Relaxed structures: Fm-3m PrN(100) on Fm-3m GeTe(100)

5 cells of PrN(100) on 4 of GeTe(100), with [031] along [011]; the film is strained by +2.2% and +2.2% in the plane and −1.1% along its normal. The learned potential PET-MAD placed the film on the substrate, for up to three pairs of terminations. DFT then relaxed up to 6 Å on each side of the interface, with the rest of the substrate held and the rest of the film rigid, and the same atoms of each slab alone.

The strained slab of Fm-3m PrN(100) alone (45 N and 45 Pr atoms), relaxed in r2SCAN+rVV10:
90
Lattice="8.4071 0 0 0 8.4071 0 0 0 33.6" pbc="T T F"
Pr 1.745 1.38 6.574
Pr 5.109 3.062 6.575
Pr 0.064 4.742 6.575
Pr 3.428 6.424 6.575
Pr 6.79 8.104 6.575
N 4.326 0.362 6.662
N 7.689 2.051 6.662
N 2.647 3.727 6.662
N 6.008 5.412 6.662
N 0.961 7.093 6.662
N 1.761 1.332 9.016
N 5.124 3.014 9.016
N 0.08 4.695 9.016
N 3.443 6.377 9.016
N 6.805 8.058 9.015
Pr 4.281 0.505 9.067
Pr 7.643 2.185 9.067
Pr 2.599 3.867 9.068
Pr 5.962 5.548 9.068
Pr 0.918 7.23 9.067
N 4.285 0.489 11.656
Pr 1.763 1.33 11.656
N 7.648 2.171 11.656
Pr 5.126 3.011 11.656
N 2.604 3.852 11.656
Pr 0.082 4.693 11.656
N 5.966 5.534 11.656
Pr 3.444 6.374 11.656
N 0.922 7.215 11.656
Pr 6.807 8.056 11.656
Pr 4.285 0.489 14.23
N 1.763 1.33 14.23
Pr 7.648 2.171 14.23
N 5.126 3.011 14.23
Pr 2.604 3.852 14.23
N 0.082 4.693 14.23
Pr 5.966 5.534 14.23
N 3.444 6.374 14.23
Pr 0.922 7.215 14.23
N 6.807 8.056 14.23
N 4.285 0.489 16.804
Pr 1.763 1.33 16.804
N 7.648 2.171 16.804
Pr 5.126 3.011 16.804
N 2.604 3.852 16.804
Pr 0.082 4.693 16.804
N 5.966 5.534 16.804
Pr 3.444 6.374 16.804
N 0.922 7.215 16.804
Pr 6.807 8.056 16.804
Pr 4.285 0.489 19.378
N 1.763 1.33 19.378
Pr 7.648 2.171 19.378
N 5.126 3.011 19.378
Pr 2.604 3.852 19.378
N 0.082 4.693 19.378
Pr 5.966 5.534 19.378
N 3.444 6.374 19.378
Pr 0.922 7.215 19.378
N 6.807 8.056 19.378
N 4.285 0.489 21.952
Pr 1.763 1.33 21.952
N 7.648 2.171 21.952
Pr 5.126 3.011 21.952
N 2.604 3.852 21.952
Pr 0.082 4.693 21.952
N 5.966 5.534 21.952
Pr 3.444 6.374 21.952
N 0.922 7.215 21.952
Pr 6.807 8.056 21.952
Pr 4.289 0.489 24.547
Pr 7.652 2.171 24.547
Pr 2.608 3.852 24.547
Pr 5.971 5.533 24.547
Pr 0.926 7.215 24.547
N 1.759 1.33 24.631
N 5.122 3.011 24.631
N 0.078 4.693 24.631
N 3.441 6.374 24.631
N 6.804 8.055 24.631
N 4.289 0.481 26.97
N 7.652 2.162 26.97
N 2.608 3.844 26.97
N 5.971 5.525 26.97
N 0.926 7.207 26.97
Pr 1.764 1.328 27.061
Pr 5.127 3.009 27.061
Pr 0.083 4.691 27.061
Pr 3.446 6.372 27.061
Pr 6.809 8.053 27.061
